Relaxed structures: Fm-3m Pt(111) on C2/c Y2SiO5(11-1)

12 cells of Pt(111) on 1 of Y2SiO5(11-1), with [01-1] along [1-10]; the film is strained by −0.9% and −4.9% in the plane and +3.9% along its normal. The learned potential PET-MAD placed the film on the substrate, for up to three pairs of terminations. DFT then relaxed up to 6 Å on each side of the interface, with the rest of the substrate held and the rest of the film rigid, and the same atoms of each slab alone.

The strained slab of Fm-3m Pt(111) alone (Pt72), relaxed in r2SCAN+rVV10:
72
Lattice="7.9476 0 0 -0.1044 9.5448 0 0 0 25.6" pbc="T T F"
Pt 0.622 0.321 6.858
Pt 3.271 0.321 6.858
Pt 5.92 0.321 6.858
Pt 1.92 2.707 6.858
Pt 4.57 2.707 6.858
Pt 7.219 2.707 6.858
Pt 0.57 5.094 6.858
Pt 3.219 5.094 6.858
Pt 5.868 5.094 6.858
Pt 1.868 7.48 6.858
Pt 4.518 7.48 6.858
Pt 7.167 7.48 6.858
Pt 1.952 0.638 9.263
Pt 4.601 0.638 9.263
Pt 7.251 0.638 9.263
Pt 0.602 3.024 9.263
Pt 3.251 3.024 9.263
Pt 5.9 3.024 9.263
Pt 1.9 5.41 9.263
Pt 4.549 5.41 9.263
Pt 7.198 5.41 9.263
Pt 0.549 7.796 9.263
Pt 3.198 7.796 9.263
Pt 5.848 7.796 9.263
Pt 0.63 0.707 11.629
Pt 3.279 0.707 11.629
Pt 5.928 0.707 11.629
Pt 1.928 3.093 11.629
Pt 4.578 3.093 11.629
Pt 7.227 3.093 11.629
Pt 0.578 5.479 11.629
Pt 3.227 5.479 11.629
Pt 5.876 5.479 11.629
Pt 1.876 7.866 11.629
Pt 4.525 7.866 11.629
Pt 7.175 7.866 11.629
Pt 1.954 0.806 14.006
Pt 4.603 0.806 14.006
Pt 7.252 0.806 14.006
Pt 0.603 3.192 14.006
Pt 3.252 3.192 14.006
Pt 5.901 3.192 14.006
Pt 1.901 5.578 14.006
Pt 4.551 5.578 14.006
Pt 7.2 5.578 14.006
Pt 0.551 7.964 14.006
Pt 3.2 7.964 14.006
Pt 5.849 7.964 14.006
Pt 0.623 1.2 16.374
Pt 3.272 1.2 16.374
Pt 5.922 1.2 16.374
Pt 1.922 3.586 16.374
Pt 4.571 3.586 16.374
Pt 7.22 3.586 16.374
Pt 0.571 5.972 16.374
Pt 3.22 5.972 16.374
Pt 5.87 5.972 16.374
Pt 1.87 8.358 16.374
Pt 4.519 8.358 16.374
Pt 7.168 8.358 16.374
Pt 1.938 1.659 18.789
Pt 4.588 1.659 18.789
Pt 7.237 1.659 18.789
Pt 0.588 4.045 18.789
Pt 3.237 4.045 18.789
Pt 5.886 4.045 18.789
Pt 1.886 6.431 18.789
Pt 4.535 6.431 18.789
Pt 7.185 6.431 18.789
Pt 0.536 8.818 18.789
Pt 3.185 8.818 18.789
Pt 5.834 8.818 18.789
